Relaxed surfaces of InO2La2 (I4/mmm)

Miller indices refer to the conventional cell with roughly a = 4.0 Å, c = 13.8 Å. A slab's termination, or an adsorbate's site, needn't be the most stable one. Unless it was free, the lattice is the bulk crystal's, which may come from another functional.

A (001) slab (8 In, 16 La and 16 O atoms, net moment 2.1 μB), relaxed in r2SCAN+rVV10:
40
Lattice="5.8038 0 0 0 11.6088 0 0 0 29.529" pbc="T T F"
In 0 0.43 7.926
In 2.902 2.471 7.939
La 2.902 5.675 10.098
La 0 8.841 10.102
La 2.902 0.075 10.21
La 0 2.824 10.21
O 1.451 7.257 10.996
O 4.353 7.257 10.996
O 1.445 4.366 11.262
O 4.359 4.366 11.262
O 1.459 10.147 11.268
O 4.344 10.147 11.268
O 1.451 1.453 11.439
O 4.353 1.453 11.439
La 0 5.891 12.448
La 2.902 8.619 12.451
La 2.902 2.962 12.606
La 0 11.553 12.606
In 0 3.092 14.765
In 2.902 5.871 14.765
In 0 8.639 14.765
In 2.902 11.421 14.765
La 2.902 2.962 16.923
La 0 11.553 16.923
La 0 5.891 17.081
La 2.902 8.619 17.078
O 1.451 1.453 18.09
O 4.353 1.453 18.09
O 1.445 4.366 18.267
O 4.359 4.366 18.267
O 1.459 10.147 18.261
O 4.344 10.147 18.261
O 1.451 7.257 18.533
O 4.353 7.257 18.533
La 2.902 0.075 19.319
La 0 2.824 19.319
La 2.902 5.675 19.431
La 0 8.841 19.428
In 0 0.43 21.603
In 2.902 2.471 21.59

A (103) slab (8 In, 16 La and 16 O atoms), relaxed in r2SCAN+rVV10 with the first 20 atoms held:
40
Lattice="8.2082 0 0 2.0515 9.2803 0 0 0 26.3889" pbc="T T F"
O 4.104 9.156 10.891
O 8.208 9.156 10.891
La 4.104 6.901 11.634
La 8.208 6.901 11.634
La 4.105 0.77 11.684
La 8.209 0.77 11.684
In 2.052 3.835 11.659
In 6.156 3.835 11.659
O 2.052 7.795 12.427
O 6.156 7.795 12.427
O 4.104 6.434 13.962
O 8.208 6.434 13.962
In 2.053 1.113 14.73
In 6.157 1.113 14.73
La 4.105 4.178 14.705
La 8.209 4.178 14.705
La 2.052 7.328 14.755
La 6.156 7.328 14.755
O 2.052 5.072 15.498
O 6.157 5.072 15.498
O 2.051 2.46 7.851
O 6.156 2.46 7.851
La 4.103 3.348 8.507
La 8.207 3.348 8.507
La 2.051 0.235 8.608
La 6.155 0.235 8.608
In 2.053 6.37 8.79
In 6.156 6.37 8.79
O 4.105 1.135 9.306
O 8.21 1.135 9.306
O 4.104 3.814 17.083
O 8.208 3.814 17.083
In 4.104 7.858 17.599
In 8.208 7.858 17.599
La 2.054 4.714 17.781
La 6.158 4.714 17.781
La 4.106 1.6 17.882
La 8.21 1.6 17.882
O 2.053 2.488 18.538
O 6.158 2.488 18.538

A (101) slab (12 In, 24 La and 24 O atoms), relaxed in r2SCAN+rVV10 with the first 24 atoms held:
60
Lattice="8.2082 0 0 4.1037 14.4827 0 0 0 27.4477" pbc="T T F"
In 4.104 1.163 11.756
In 8.208 1.163 11.756
In 6.156 8.404 11.756
In 10.26 8.404 11.756
O 4.104 5.074 12.74
O 8.208 5.074 12.74
O 6.155 12.316 12.74
O 10.26 12.316 12.74
La 2.051 3.929 13.078
La 6.156 3.929 13.078
La 4.103 11.17 13.078
La 8.207 11.17 13.078
La 4.103 6.802 14.369
La 8.207 6.802 14.369
La 6.155 14.043 14.369
La 10.259 14.043 14.369
O 2.051 5.656 14.708
O 6.155 5.656 14.708
O 4.103 12.897 14.708
O 8.207 12.897 14.708
In 4.103 2.326 15.692
In 8.207 2.326 15.692
In 6.155 9.567 15.692
In 10.259 9.567 15.692
O 4.102 4.46 8.65
O 8.206 4.46 8.65
La 2.051 3.433 8.804
La 6.155 3.433 8.804
In 4.1 0.674 8.932
In 8.204 0.674 8.932
O 6.155 10.939 8.851
O 10.259 10.939 8.851
La 4.104 9.987 9.227
La 8.208 9.987 9.227
La 6.154 12.745 10.389
La 10.259 12.745 10.389
La 4.103 5.853 10.564
La 8.207 5.853 10.564
O 2.05 4.65 10.709
O 6.154 4.65 10.709
O 4.103 11.66 10.74
O 8.207 11.66 10.74
O 4.105 6.08 16.739
O 8.209 6.08 16.739
O 6.156 13.553 16.708
O 10.26 13.553 16.708
La 2.052 4.878 16.884
La 6.156 4.878 16.884
La 4.104 12.468 17.059
La 8.208 12.468 17.059
La 2.051 0.743 18.221
La 6.155 0.743 18.221
In 6.159 10.057 18.516
In 10.263 10.057 18.516
La 4.104 7.297 18.643
La 8.208 7.297 18.643
O 4.104 14.274 18.597
O 8.208 14.274 18.597
O 2.053 6.27 18.798
O 6.157 6.27 18.798

A (101) slab (12 In, 24 La and 24 O atoms), relaxed in r2SCAN+rVV10 with the first 24 atoms held:
60
Lattice="8.2082 0 0 4.1037 14.4827 0 0 0 27.4477" pbc="T T F"
In 4.104 1.163 11.756
In 8.208 1.163 11.756
In 6.156 8.404 11.756
In 10.26 8.404 11.756
O 4.104 5.074 12.74
O 8.208 5.074 12.74
O 6.155 12.316 12.74
O 10.26 12.316 12.74
La 2.051 3.929 13.078
La 6.156 3.929 13.078
La 4.103 11.17 13.078
La 8.207 11.17 13.078
La 4.103 6.802 14.369
La 8.207 6.802 14.369
La 6.155 14.043 14.369
La 10.259 14.043 14.369
O 2.051 5.656 14.708
O 6.155 5.656 14.708
O 4.103 12.897 14.708
O 8.207 12.897 14.708
In 4.103 2.326 15.692
In 8.207 2.326 15.692
In 6.155 9.567 15.692
In 10.259 9.567 15.692
O 4.104 4.355 8.702
O 8.209 4.355 8.702
In 4.105 0.578 8.892
In 8.209 0.578 8.892
La 2.052 3.301 8.89
La 6.157 3.301 8.89
O 6.155 10.918 8.862
O 10.259 10.918 8.862
La 4.105 9.983 9.219
La 8.209 9.983 9.219
La 6.155 12.764 10.398
La 10.26 12.764 10.398
La 4.104 5.808 10.529
La 8.208 5.808 10.529
O 2.05 4.643 10.737
O 6.155 4.643 10.737
O 4.104 11.634 10.747
O 8.208 11.634 10.747
O 4.104 6.087 16.711
O 8.208 6.087 16.711
O 6.154 13.579 16.7
O 10.258 13.579 16.7
La 2.051 4.922 16.919
La 6.155 4.922 16.919
La 4.103 12.449 17.05
La 8.207 12.449 17.05
La 2.05 0.747 18.229
La 6.154 0.747 18.229
La 4.102 7.429 18.558
La 8.207 7.429 18.558
In 6.154 10.152 18.556
In 10.259 10.152 18.556
O 4.103 14.295 18.585
O 8.207 14.295 18.585
O 2.05 6.376 18.746
O 6.155 6.376 18.746

A (215) slab (14 In, 28 La and 28 O atoms), relaxed in r2SCAN+rVV10 with the first 26 atoms held:
70
Lattice="9.5044 0 0 0.6431 16.0742 0 0 0 25.8073" pbc="T T F"
O 4.752 7.86 10.99
O 9.825 15.897 10.99
In 1.772 5.169 11.372
In 6.845 13.206 11.372
O 8.296 2.478 11.755
O 3.865 10.515 11.755
La 0.994 1.596 11.862
La 6.068 9.633 11.862
La 5.208 6.015 12.414
La 0.777 14.053 12.414
O 7.41 5.134 12.521
O 2.979 13.171 12.521
In 4.43 2.443 12.904
In 9.504 10.48 12.904
O 6.524 7.789 13.286
O 2.093 15.826 13.286
La 8.726 6.907 13.393
La 4.295 14.944 13.393
La 7.866 3.289 13.945
La 3.435 11.326 13.945
O 0.564 2.407 14.052
O 5.638 10.444 14.052
In 2.658 7.754 14.435
In 7.731 15.791 14.435
O 9.182 5.063 14.818
O 4.751 13.1 14.818
O 3.846 5.258 7.977
O 8.92 13.295 7.977
La 1.778 5.987 8.099
La 6.851 14.024 8.099
In 1.296 2.401 8.564
In 6.37 10.439 8.564
La 5.106 7.095 8.835
O 2.881 7.717 8.755
La 0.675 15.132 8.835
O 7.954 15.754 8.755
La 4.431 3.472 9.357
La 9.505 11.509 9.357
O 6.503 2.667 9.544
O 2.072 10.704 9.544
In 3.366 0.099 9.586
In 8.439 8.136 9.586
O 5.692 5.287 10.196
O 1.261 13.324 10.196
La 7.876 4.308 10.35
La 3.445 12.345 10.35
La 6.933 0.768 10.786
La 2.502 8.805 10.786
La 1.927 4.118 15.021
La 7.001 12.155 15.021
La 0.984 0.578 15.458
La 6.058 8.615 15.458
O 8.242 7.636 15.611
O 3.811 15.673 15.611
In 5.494 4.787 16.222
In 1.064 12.824 16.222
O 2.357 2.218 16.263
O 7.431 10.255 16.263
La 4.429 1.414 16.451
La 9.503 9.451 16.451
La 8.828 5.828 16.973
La 4.397 13.865 16.973
O 1.549 5.205 17.052
O 6.622 13.242 17.052
In 7.563 2.484 17.243
In 3.133 10.521 17.243
La 2.652 6.935 17.708
La 7.725 14.972 17.708
O 0.583 7.664 17.83
O 5.657 15.701 17.83

A (102) slab (12 In, 24 La and 24 O atoms, net moment 1 μB), relaxed in r2SCAN+rVV10 with the first 26 atoms held:
60
Lattice="8.2082 0 0 -0.0008 16.1332 0 0 0 26.2397" pbc="T T F"
O 0 1.945 11.353
O 4.104 1.945 11.353
O 0 10.012 11.353
O 4.104 10.012 11.353
In 0 14.045 11.353
In 4.104 14.045 11.353
La 2.052 11.04 11.961
La 6.156 11.04 11.961
La 0 7.939 12.512
La 4.104 7.939 12.512
O 2.052 0.901 13.12
O 6.157 0.901 13.12
In 2.052 4.934 13.12
In 6.156 4.934 13.12
O 2.052 8.968 13.12
O 6.156 8.968 13.12
La 0 1.93 13.728
La 4.105 1.93 13.728
La 2.052 14.962 14.279
La 6.156 14.962 14.279
O 0 7.924 14.886
O 4.104 7.924 14.886
In 0 11.957 14.886
In 4.104 11.957 14.886
O 0 15.99 14.886
O 4.104 15.99 14.886
O 0.082 11.376 7.523
O 4.022 11.371 7.525
La 6.155 12.247 7.734
La 2.053 12.497 8.06
In 4.556 14.985 8.7
In 7.763 14.989 8.692
La 0.025 9.622 9.073
La 4.079 9.617 9.076
O 6.157 10.689 9.388
O 2.053 10.761 9.52
O 2.056 2.965 9.631
O 6.153 3.052 9.641
In 2.025 6.807 9.936
In 6.184 6.814 9.929
La 0.011 3.931 10.112
La 4.093 3.939 10.116
La 2.052 0.92 10.716
La 6.159 1.008 10.77
La 2.073 8.941 15.449
La 6.137 8.942 15.452
La 0 5.947 16.113
La 4.106 5.895 16.088
In 1.658 2.894 16.632
In 6.547 2.894 16.628
O 2.082 6.892 16.588
O 6.129 6.89 16.588
O 2.059 15.067 16.704
O 6.149 15.064 16.702
La 0 16.023 17.216
La 4.106 16.071 17.2
La 2.091 13.026 17.684
La 6.12 13.026 17.693
O 0.001 13.846 18.268
O 4.103 13.956 18.34

A (105) slab (10 In, 20 La and 20 O atoms), relaxed in r2SCAN+rVV10 with the first 20 atoms held:
50
Lattice="8.2082 0 0 -2.053 12.3895 0 0 0 27.1421" pbc="T T F"
La 2.051 11.607 11.685
La 6.156 11.607 11.685
O 2.052 9.238 11.846
O 6.156 9.238 11.846
In 2.052 2.193 12.421
In 6.156 2.193 12.421
O 0 7.538 12.996
O 4.104 7.538 12.996
La 0 5.169 13.157
La 4.104 5.169 13.157
La 2.052 8.208 13.985
La 6.156 8.208 13.985
O 2.052 5.839 14.146
O 6.156 5.839 14.146
In 0 11.184 14.721
In 4.104 11.184 14.721
O 0 4.139 15.296
O 4.104 4.139 15.296
La 0 1.77 15.457
La 4.105 1.77 15.457
O 6.151 1.91 8.417
O 2.061 1.898 8.509
In -0.005 5.97 8.576
La 0.004 12.053 8.564
La 4.102 12.061 8.595
O 0.014 0.165 9.422
O 4.094 0.18 9.439
La -0.026 2.598 9.383
La 4.138 2.587 9.366
In 2.237 5.473 10.259
In 5.971 5.483 10.258
O 4.103 10.845 10.535
O 0 10.916 10.589
La -0.002 8.531 10.938
La 4.104 8.491 10.937
La 2.054 4.846 16.205
La 6.157 4.885 16.205
O 2.051 2.46 16.553
O 6.157 2.532 16.607
In -0.188 7.906 16.884
In 4.292 7.894 16.885
O 0.011 0.807 17.703
O 4.091 0.822 17.72
La 2.078 10.779 17.759
La 6.122 10.79 17.776
La 6.158 1.316 18.547
La 2.047 1.323 18.578
In 2.057 7.403 18.56
O -0.01 11.478 18.633
O 4.109 11.466 18.725

A (105) slab (10 In, 20 La and 20 O atoms, net moment 2 μB), relaxed in r2SCAN+rVV10 with the first 20 atoms held:
50
Lattice="8.2082 0 0 -2.053 12.3895 0 0 0 27.1421" pbc="T T F"
La 2.051 11.607 11.685
La 6.156 11.607 11.685
O 2.052 9.238 11.846
O 6.156 9.238 11.846
In 2.052 2.193 12.421
In 6.156 2.193 12.421
O 0 7.538 12.996
O 4.104 7.538 12.996
La 0 5.169 13.157
La 4.104 5.169 13.157
La 2.052 8.208 13.985
La 6.156 8.208 13.985
O 2.052 5.839 14.146
O 6.156 5.839 14.146
In 0 11.184 14.721
In 4.104 11.184 14.721
O 0 4.139 15.296
O 4.104 4.139 15.296
La 0 1.77 15.457
La 4.105 1.77 15.457
O 2.051 1.949 8.473
O 6.154 1.949 8.471
In -0.022 6.202 8.541
La -0.009 12.102 8.593
La 4.11 12.11 8.588
O 0 0.184 9.427
O 4.102 0.166 9.414
La 0 2.614 9.424
La 4.103 2.574 9.451
In 2.226 5.474 10.198
In 5.969 5.454 10.192
O 4.104 10.831 10.511
O -0.002 10.886 10.571
La 4.105 8.517 10.934
La -0.001 8.56 10.941
La 2.053 4.819 16.187
La 6.155 4.877 16.203
O 2.052 2.452 16.597
O 6.157 2.532 16.625
In -0.187 7.892 16.892
In 4.297 7.889 16.889
O 0.012 0.786 17.714
O 4.091 0.794 17.722
La 2.075 10.748 17.759
La 6.127 10.766 17.779
La 6.155 1.282 18.541
La 2.052 1.297 18.585
In 2.069 7.353 18.563
O -0.007 11.451 18.639
O 4.108 11.435 18.721

A (219) slab (18 In, 36 La and 36 O atoms), relaxed in r2SCAN+rVV10 with the first 30 atoms held:
90
Lattice="12.5585 0 0 -3.1684 15.7712 0 0 0 25.6799" pbc="T T F"
O -0.427 4.526 11.364
O 4.268 12.412 11.364
La 9.794 4.849 11.63
La 1.931 12.735 11.63
La -0.101 2.196 11.687
In 7.194 7.466 11.659
La 4.594 10.082 11.687
In -0.669 15.351 11.659
O 10.12 2.52 11.954
O 2.256 10.405 11.954
O 8.108 0.513 12.545
O 0.244 8.399 12.545
La 5.77 0.837 12.811
In 3.17 3.453 12.84
La 10.465 8.722 12.811
In 7.865 11.338 12.84
La 0.57 6.069 12.869
La 5.265 13.955 12.869
O 10.791 6.392 13.135
O 2.927 14.278 13.135
O 8.779 4.386 13.726
O 0.915 12.272 13.726
La 9.104 2.056 14.05
La 6.441 4.709 13.992
In 3.841 7.326 14.021
La 1.24 9.942 14.05
La -1.422 12.595 13.992
In 8.536 15.211 14.021
O 6.767 2.38 14.316
O -1.097 10.265 14.316
O 2.278 0.91 7.883
O 6.973 8.795 7.883
La -0.031 1.176 8.124
La 4.664 9.062 8.124
In 9.771 4.147 8.276
La 7.245 6.586 8.273
In 1.907 12.032 8.276
La -0.619 14.472 8.273
O 5.041 6.832 8.386
O -2.822 14.718 8.386
O 2.833 4.6 9.047
O 7.528 12.485 9.047
La 3.268 2.403 9.347
La 0.559 5.003 9.316
La 7.963 10.289 9.347
La 5.254 12.889 9.316
In 10.397 7.387 9.363
In 2.534 15.273 9.363
O 0.897 2.669 9.592
O 5.592 10.555 9.592
O 11.395 0.699 10.069
O 3.532 8.585 10.069
La 3.911 6.187 10.346
La 8.606 14.072 10.346
In 6.642 3.749 10.412
In -1.221 11.635 10.412
La 9.059 1.049 10.469
La 1.195 8.934 10.469
O 1.549 6.583 10.704
O 6.244 14.469 10.704
O 4.791 0.322 14.976
O 9.486 8.208 14.976
La 9.84 5.857 15.211
La 1.976 13.742 15.211
La 2.428 0.719 15.334
In -0.302 3.156 15.268
La 7.124 8.605 15.334
In 4.393 11.042 15.268
O 7.503 6.207 15.611
O -0.36 14.092 15.611
O 5.443 4.237 16.088
O -2.421 12.122 16.088
La 3.072 4.502 16.333
In 0.638 7.404 16.317
La 7.767 12.388 16.333
In 5.333 15.289 16.317
La 5.781 1.903 16.364
La 10.476 9.788 16.364
O 3.507 2.306 16.633
O 8.202 10.191 16.633
O 1.299 0.073 17.294
O 5.994 7.959 17.294
La 11.654 0.319 17.407
In 9.128 2.759 17.404
La 3.79 8.205 17.407
In 1.264 10.644 17.404
La 6.371 5.729 17.556
La -1.492 13.615 17.556
O 4.062 5.996 17.797
O 8.757 13.882 17.797

A (118) slab (16 In, 32 La and 32 O atoms, net moment 5 μB), relaxed in r2SCAN+rVV10 with the first 26 atoms held:
80
Lattice="11.6088 0 0 -2.9022 13.5264 0 0 0 27.5588" pbc="T T F"
La 0 2.396 11.825
La 5.804 2.396 11.825
In 0 6.056 12.29
In 5.804 6.056 12.29
La 0 9.715 12.754
La 5.804 9.715 12.754
O -1.451 11.574 13.034
O 1.451 11.574 13.034
O 4.353 11.574 13.034
O 7.255 11.574 13.034
La 0 13.432 13.315
La 5.804 13.432 13.315
In 2.902 3.565 13.779
In 8.707 3.565 13.779
La 2.902 7.225 14.244
La 8.707 7.225 14.244
O -1.451 9.083 14.524
O 1.451 9.083 14.524
O 4.353 9.083 14.524
O 7.255 9.083 14.524
La 2.902 10.942 14.805
La 8.707 10.942 14.805
In 0 1.075 15.269
In 5.804 1.075 15.269
La 0 4.735 15.734
La 5.804 4.735 15.734
In 8.674 12.932 8.011
La -0.016 3.733 8.31
La 5.814 3.797 8.347
O 1.365 5.497 8.576
O 4.423 5.545 8.607
O 10.232 5.516 8.614
O 7.176 5.566 8.647
In -1.398 10.554 8.912
In 7.051 10.616 9.006
La -0.002 7.179 9.1
La 5.791 7.224 9.143
La 2.865 1.113 9.753
La 8.741 1.128 9.762
O 1.456 2.934 9.917
O 4.343 2.928 9.93
O 7.269 2.952 9.949
O 10.14 2.959 9.938
La 2.89 4.889 10.249
La 8.711 4.925 10.292
In 8.706 8.635 10.702
In 2.879 8.358 10.99
La 2.908 12.144 11.317
O 4.343 0.437 11.409
O 7.255 0.453 11.409
La 8.705 12.285 11.402
O 1.498 0.57 11.517
O 10.12 0.579 11.516
O 1.489 6.552 16.043
O 10.111 6.561 16.042
O 4.354 6.678 16.15
O 7.266 6.693 16.15
La 0.002 8.373 16.157
La 5.798 8.513 16.242
In 5.828 12.299 16.568
In 0 12.022 16.856
La 2.898 2.206 17.267
La 8.719 2.242 17.31
O 1.468 4.172 17.621
O 4.34 4.178 17.61
O 7.265 4.203 17.629
O 10.153 4.196 17.642
La 2.868 6.003 17.797
La 8.744 6.018 17.805
La 2.916 13.433 18.416
La 8.708 13.478 18.459
In 1.656 10.041 18.553
In -1.504 10.103 18.647
O 1.377 1.615 18.944
O 4.433 1.565 18.911
O 7.186 1.586 18.952
O 10.244 1.634 18.983
La 5.795 3.334 19.212
La 0.016 3.398 19.249
In 0.033 7.725 19.548

A (118) slab (16 In, 32 La and 32 O atoms, net moment 7.2 μB), relaxed in r2SCAN+rVV10 with the first 26 atoms held:
80
Lattice="11.6088 0 0 -2.9022 13.5264 0 0 0 27.5588" pbc="T T F"
La 0 2.396 11.825
La 5.804 2.396 11.825
In 0 6.056 12.29
In 5.804 6.056 12.29
La 0 9.715 12.754
La 5.804 9.715 12.754
O -1.451 11.574 13.034
O 1.451 11.574 13.034
O 4.353 11.574 13.034
O 7.255 11.574 13.034
La 0 13.432 13.315
La 5.804 13.432 13.315
In 2.902 3.565 13.779
In 8.707 3.565 13.779
La 2.902 7.225 14.244
La 8.707 7.225 14.244
O -1.451 9.083 14.524
O 1.451 9.083 14.524
O 4.353 9.083 14.524
O 7.255 9.083 14.524
La 2.902 10.942 14.805
La 8.707 10.942 14.805
In 0 1.075 15.269
In 5.804 1.075 15.269
La 0 4.735 15.734
La 5.804 4.735 15.734
In -2.424 12.745 8.014
La 0.035 3.782 8.316
La 5.818 3.858 8.342
O 10.252 5.523 8.608
O 1.389 5.56 8.582
O 4.472 5.631 8.621
O 7.216 5.585 8.633
In 8.837 9.885 8.63
La -0.022 7.24 9.082
La 5.891 7.268 9.141
In -0.123 11.1 9.186
La 2.877 1.123 9.797
La 8.764 1.132 9.762
O 7.288 2.924 9.875
O 10.166 2.934 9.912
O 1.463 2.982 9.93
O 4.371 2.964 9.884
La 2.911 4.933 10.247
La 8.742 4.894 10.277
In 2.939 8.434 10.934
In 8.737 8.399 11.035
La 2.84 12.146 11.311
O 7.264 0.432 11.361
La 8.735 12.205 11.365
O 4.369 0.516 11.471
O 10.135 0.52 11.462
O 1.462 0.56 11.512
O 10.147 6.571 16.046
O 1.474 6.611 16.097
O 7.24 6.615 16.088
O 4.345 6.699 16.198
La -0.029 8.452 16.194
La 5.866 8.511 16.248
In -0.03 12.258 16.524
In 5.767 12.224 16.625
La 2.867 2.237 17.282
La 8.698 2.197 17.312
O 10.146 4.148 17.629
O 1.442 4.197 17.647
O 4.321 4.207 17.684
O 7.238 4.167 17.675
La 2.844 5.998 17.797
La 8.732 6.007 17.762
In 8.829 9.557 18.373
La 2.816 13.389 18.418
La 8.728 13.417 18.477
O 4.393 1.546 18.926
O 7.137 1.499 18.938
In -0.13 10.773 18.929
O 1.357 1.608 18.95
O 10.22 1.57 18.976
La -0.035 3.349 19.242
La 5.79 3.272 19.217
In -0.478 7.912 19.545

A (118) slab (16 In, 32 La and 32 O atoms, net moment 4.4 μB), relaxed in r2SCAN+rVV10 with the first 26 atoms held:
80
Lattice="11.6088 0 0 -2.9022 13.5264 0 0 0 27.5588" pbc="T T F"
La 0 2.396 11.825
La 5.804 2.396 11.825
In 0 6.056 12.29
In 5.804 6.056 12.29
La 0 9.715 12.754
La 5.804 9.715 12.754
O -1.451 11.574 13.034
O 1.451 11.574 13.034
O 4.353 11.574 13.034
O 7.255 11.574 13.034
La 0 13.432 13.315
La 5.804 13.432 13.315
In 2.902 3.565 13.779
In 8.707 3.565 13.779
La 2.902 7.225 14.244
La 8.707 7.225 14.244
O -1.451 9.083 14.524
O 1.451 9.083 14.524
O 4.353 9.083 14.524
O 7.255 9.083 14.524
La 2.902 10.942 14.805
La 8.707 10.942 14.805
In 0 1.075 15.269
In 5.804 1.075 15.269
La 0 4.735 15.734
La 5.804 4.735 15.734
In -2.328 12.694 7.986
La 0.044 3.771 8.299
La 5.814 3.868 8.321
O 1.397 5.547 8.585
O 10.259 5.51 8.609
O 4.476 5.635 8.63
O 7.217 5.581 8.636
In 8.847 9.852 8.63
La -0.014 7.22 9.083
La 5.898 7.264 9.153
In -0.091 11.05 9.208
La 2.873 1.122 9.815
La 8.769 1.13 9.787
O 7.282 2.906 9.825
O 4.375 2.951 9.846
O 10.181 2.92 9.885
O 1.459 2.971 9.913
La 2.915 4.905 10.259
La 8.743 4.859 10.278
In 2.929 8.439 10.92
In 8.745 8.38 11.035
La 2.842 12.133 11.309
O 7.257 0.409 11.354
La 8.737 12.187 11.353
O 1.449 0.535 11.507
O 4.38 0.495 11.461
O 10.147 0.49 11.46
O 1.461 6.64 16.099
O 7.229 6.636 16.098
O 10.159 6.596 16.052
O 4.351 6.722 16.205
La -0.03 8.47 16.206
La 5.865 8.524 16.25
In -0.038 12.277 16.524
In 5.777 12.218 16.639
La 8.694 2.225 17.3
La 2.866 2.272 17.281
O 10.15 4.159 17.646
O 1.428 4.21 17.674
O 4.327 4.225 17.734
O 7.234 4.18 17.713
La 8.736 6.009 17.744
La 2.84 6.001 17.772
In 8.798 9.607 18.351
La 2.808 13.393 18.405
La 8.721 13.437 18.476
O 4.391 1.549 18.923
O 7.133 1.495 18.929
In -0.14 10.805 18.929
O 1.35 1.621 18.95
O 10.212 1.584 18.974
La 5.795 3.262 19.238
La -0.044 3.36 19.259
In -0.574 7.963 19.573

A (102) slab (12 In, 24 La and 24 O atoms), relaxed in r2SCAN+rVV10 with the first 26 atoms held:
60
Lattice="8.2082 0 0 -0.0008 16.1332 0 0 0 26.2397" pbc="T T F"
O 0 7.924 11.353
O 4.104 7.924 11.353
In 0 11.957 11.353
In 4.104 11.957 11.353
O 0 15.99 11.353
O 4.104 15.99 11.353
La 2.052 8.952 11.961
La 6.156 8.952 11.961
La 0 5.851 12.512
La 4.105 5.851 12.512
In 2.053 2.846 13.12
In 6.157 2.846 13.12
O 2.052 6.88 13.12
O 6.157 6.88 13.12
O 2.052 14.946 13.12
O 6.156 14.946 13.12
La 0 15.975 13.728
La 4.104 15.975 13.728
La 2.052 12.874 14.279
La 6.156 12.874 14.279
O 0.001 5.836 14.886
O 4.105 5.836 14.886
In 0 9.869 14.886
In 4.105 9.869 14.886
O 0 13.902 14.886
O 4.104 13.902 14.886
O 0 9.578 7.741
O 4.103 9.75 7.772
La 2.006 10.61 8.242
La 6.201 10.609 8.242
In 8.207 13.238 8.61
La -0.001 7.639 9.062
La 4.103 7.713 9.051
O 2.047 8.735 9.521
O 6.163 8.735 9.521
O 2.05 0.925 9.666
O 6.159 0.926 9.664
In 2.196 4.818 9.777
In 6.016 4.817 9.783
La -0.001 1.874 10.123
La 4.104 1.864 10.154
La 2.034 14.996 10.764
La 6.174 14.999 10.764
La 2.035 6.829 15.475
La 6.174 6.832 15.476
La 0.002 3.821 16.118
La 4.106 3.83 16.088
In 2.191 0.877 16.454
In 6.017 0.876 16.46
O 2.05 4.769 16.577
O 6.16 4.77 16.575
O 2.046 13.093 16.719
O 6.162 13.093 16.718
La 4.106 14.115 17.189
La 0.001 14.188 17.178
In 0.002 8.59 17.632
La 2.009 11.219 17.998
La 6.202 11.218 17.999
O 4.105 12.081 18.47
O 0.001 12.249 18.499

A (217) slab (16 In, 32 La and 32 O atoms), relaxed in r2SCAN+rVV10 with the first 30 atoms held:
80
Lattice="9.5044 0 0 1.7731 18.2691 0 0 0 26.0818" pbc="T T F"
La 7.625 8.481 11.387
La 8.511 17.615 11.387
O 8.941 6.509 11.525
O 9.827 15.643 11.525
In 3.302 0.601 11.862
In 4.189 9.736 11.862
O 8.054 3.829 12.199
O 8.941 12.963 12.199
La 9.37 1.857 12.337
La 10.257 10.991 12.337
La 5.852 3.12 12.735
La 6.739 12.255 12.735
O 7.168 1.148 12.872
O 8.055 10.283 12.872
In 2.416 4.376 13.209
In 3.303 13.51 13.209
O 7.169 7.603 13.546
O 8.055 16.737 13.546
La 8.485 5.631 13.684
La 9.371 14.765 13.684
La 4.966 6.894 14.082
La 5.853 16.029 14.082
O 6.282 4.922 14.22
O 7.169 14.057 14.22
In 1.53 8.15 14.557
In 2.417 17.284 14.557
O 5.396 2.242 14.893
O 6.283 11.377 14.893
La 6.712 0.27 15.031
La 7.599 9.405 15.031
O 1.918 1.748 8.106
O 2.804 10.882 8.106
In 6.936 7.349 8.268
La 4.044 9.041 8.3
In 7.823 16.483 8.268
La 4.93 18.176 8.3
La 9.273 0.926 8.707
La 10.159 10.061 8.707
O 2.069 8.273 8.793
O 2.956 17.408 8.793
In 5.706 2.001 9.386
In 6.592 11.136 9.386
La 2.414 3.468 9.592
O 1.151 5.296 9.572
La 3.3 12.602 9.592
O 2.038 14.431 9.572
O 9.735 2.698 10.133
La 8.48 4.736 10.071
O 10.622 11.833 10.133
La 9.366 13.871 10.071
In 5.091 6.032 10.289
In 5.977 15.166 10.289
O 8.914 0.061 10.796
La 1.63 7.177 10.836
O 9.801 9.196 10.796
La 2.517 16.311 10.836
La 3.17 1.592 15.561
O 5.437 8.718 15.649
La 4.056 10.727 15.561
O 6.324 17.853 15.649
In 9.265 2.893 15.93
In 10.151 12.028 15.93
La 5.86 4.041 16.326
O 4.595 6.031 16.271
La 6.747 13.175 16.326
O 5.482 15.166 16.271
La 2.379 5.281 16.74
La 3.265 14.416 16.74
O 3.699 3.443 16.861
O 4.586 12.577 16.861
In 8.526 6.505 17.058
In 9.413 15.639 17.058
O 2.668 0.525 17.61
O 3.554 9.66 17.61
La 4.898 7.815 17.687
La 5.785 16.949 17.687
La 1.522 8.87 17.829
La 2.409 18.004 17.829
O 2.755 7.051 18.206
O 3.641 16.185 18.206
